Relaxed point defects in Ba2In2O5 (Ima2)

Each is one defect in a periodic cell, named by the atoms that it adds and removes. Nearby atoms may have rearranged, and its site needn't be the most stable one. Unless it was free, the lattice is the bulk crystal's, which may come from another functional.

Sn in place of one In atom (Ba20In19O50Sn, charge +1), relaxed in r2SCAN:
90
Lattice="-8.3544 3.0677 8.9738 8.3544 3.0677 8.9738 -8.3544 9.203 -2.9913" pbc="T T T"
O -2.261 3.356 -0.125
O -6.168 9.465 -0.108
Ba -6.517 6.027 0
Sn -8.356 9.201 -0.023
O -8.236 7.751 1.44
O -8.474 10.65 1.44
O -0.114 1.487 1.537
O -4.184 8.387 2.19
O -6.086 5.837 2.82
O -2.292 5.814 2.827
Ba -1.838 3.174 2.984
Ba -10.2 9.118 3.028
Ba -6.512 9.286 3.027
Ba -1.83 9.283 2.99
In -4.184 6.523 3.132
O 0.138 4.603 4.471
O -8.225 7.645 4.463
O -0.135 7.63 4.484
O -8.489 10.763 4.461
O -4.176 6.965 5.173
O -12.512 11.432 5.165
O 2.278 2.735 5.806
O -6.062 3.387 5.843
O -2.265 3.365 5.793
O -10.644 8.867 5.841
O -6.07 9.529 5.829
O -2.28 9.535 5.858
Ba -1.844 12.188 5.946
In 0.009 3.07 5.954
Ba -6.523 6.049 5.984
Ba -1.829 6.041 5.983
Ba 1.828 6.231 5.982
In -8.355 9.204 5.954
In -0.014 9.203 5.959
Ba -6.525 12.189 5.99
In -4.165 2.68 6.117
In 4.17 3.45 6.12
In -4.178 8.818 6.13
In -12.532 9.586 6.135
O -8.475 4.564 7.495
O 0.136 4.589 7.473
O -8.218 7.69 7.465
O -0.134 7.726 7.486
O -8.49 10.717 7.467
O 0.113 10.778 7.522
O 4.165 3.901 8.159
O -4.189 8.367 8.169
O -12.539 10.039 8.175
O -2.285 5.821 8.808
O 2.289 6.461 8.83
O -6.031 11.932 8.811
O -10.681 12.609 8.813
Ba -6.507 3.14 8.938
O -6.075 5.792 8.855
In -8.341 6.125 8.948
In -0.001 6.141 8.95
O -2.188 12.001 8.865
In -8.354 12.269 8.946
Ba -1.828 3.162 8.979
Ba -10.184 9.108 8.969
Ba -6.528 9.288 8.974
Ba -1.852 9.265 8.982
In 4.181 5.749 9.122
In -4.18 6.513 9.123
In -12.565 11.884 9.128
In -4.144 12.65 9.128
O 0.13 4.636 10.476
O -8.221 7.609 10.471
O -0.137 7.665 10.463
O -8.486 10.754 10.456
O -8.219 13.767 10.472
O 4.186 5.291 11.162
O -4.166 6.967 11.162
O -4.174 13.085 11.163
O -6.07 9.518 11.816
O -2.277 9.535 11.795
In -8.355 9.196 11.934
In -0.006 9.204 11.94
Ba -1.826 6.049 11.975
Ba -6.506 6.068 11.969
Ba 1.833 6.222 11.968
Ba -6.525 12.176 11.967
In -4.171 8.826 12.112
O -0.126 7.693 13.468
O -8.228 13.828 13.478
O -4.176 8.378 14.151
O -2.283 5.814 14.821
O -6.09 11.98 14.84
In 0.003 6.128 14.931
Ba -1.825 9.28 14.968

Sn in place of one In atom (Ba20In19O50Sn, charge -1), loosely relaxed in r2SCAN:
90
Lattice="-8.3544 3.0677 8.9738 8.3544 3.0677 8.9738 -8.3544 9.203 -2.9913" pbc="T T T"
O -2.338 3.446 -0.195
O -6.093 9.558 -0.146
Ba -6.51 6.104 0.015
In -8.404 9.195 -0.019
O -0.266 1.554 1.527
O -8.228 7.705 1.499
O -8.524 10.714 1.503
O -4.176 8.408 2.16
O -6.056 5.841 2.857
O -2.301 5.839 2.85
In -8.326 6.149 2.983
In -0.028 6.15 2.983
Ba -10.204 9.11 2.989
Ba -6.54 9.28 2.987
Ba -1.813 9.28 2.99
Ba -1.864 3.182 3.061
In -4.178 6.561 3.141
O 0.127 4.639 4.503
O -8.233 7.655 4.486
O -0.119 7.653 4.487
O -8.486 10.762 4.49
O -4.176 6.951 5.176
O -12.53 11.446 5.201
O 2.287 2.706 5.825
O -10.668 8.855 5.779
O -6.085 3.436 5.885
O -2.267 3.434 5.88
O -6.067 9.481 5.898
O -2.283 9.476 5.892
In 0.02 3.071 5.966
Ba 1.853 6.213 5.953
In -8.405 9.216 5.964
In 0.054 9.216 5.964
Ba -6.528 12.133 6.004
Ba -1.826 12.131 6.004
In 4.178 3.409 6.111
Ba -6.557 6.104 6.056
Ba -1.797 6.104 6.058
In -12.53 9.603 6.135
In -4.176 2.759 6.18
In -4.175 8.764 6.186
O -8.555 4.57 7.481
O 0.202 4.572 7.482
O -8.326 7.727 7.466
O -0.025 7.727 7.467
O -8.516 10.73 7.471
O 0.163 10.73 7.471
O 4.179 3.876 8.152
O -4.178 8.07 8.165
O -12.53 10.089 8.165
O 2.341 6.516 8.788
O -10.614 12.626 8.823
O -6.04 11.842 8.858
O -2.32 11.836 8.852
Ba -6.539 3.267 8.981
Ba -1.812 3.266 8.981
O -6.362 6.06 8.999
Sn -4.178 6.135 9.003
O -1.994 6.059 8.992
In -8.494 6.158 8.969
In 0.141 6.157 8.969
Ba -6.52 9.13 8.992
Ba -1.834 9.127 8.991
Ba -10.197 9.172 8.989
In -8.305 12.264 8.955
In 4.179 5.719 9.125
In -12.53 11.968 9.091
In -4.178 12.618 9.139
O 0.266 4.623 10.501
O -8.357 7.675 10.508
O 0.004 7.674 10.508
O -8.481 10.774 10.474
O -8.184 13.784 10.478
O -4.176 6.918 10.965
O 4.178 5.262 11.154
O -4.177 13.187 11.151
O -6.07 9.482 11.804
O -2.282 9.48 11.798
Ba -6.57 6.084 11.9
Ba -1.783 6.085 11.9
Ba 1.864 6.249 12.034
In -4.176 8.74 12.015
Ba -6.505 12.178 11.962
O -0.126 7.707 13.477
O -8.221 13.831 13.464
O -4.176 8.29 14.06
O -2.289 5.772 14.791
O -6.04 11.924 14.759
In -0.02 6.14 14.939
Ba -1.85 9.281 14.927
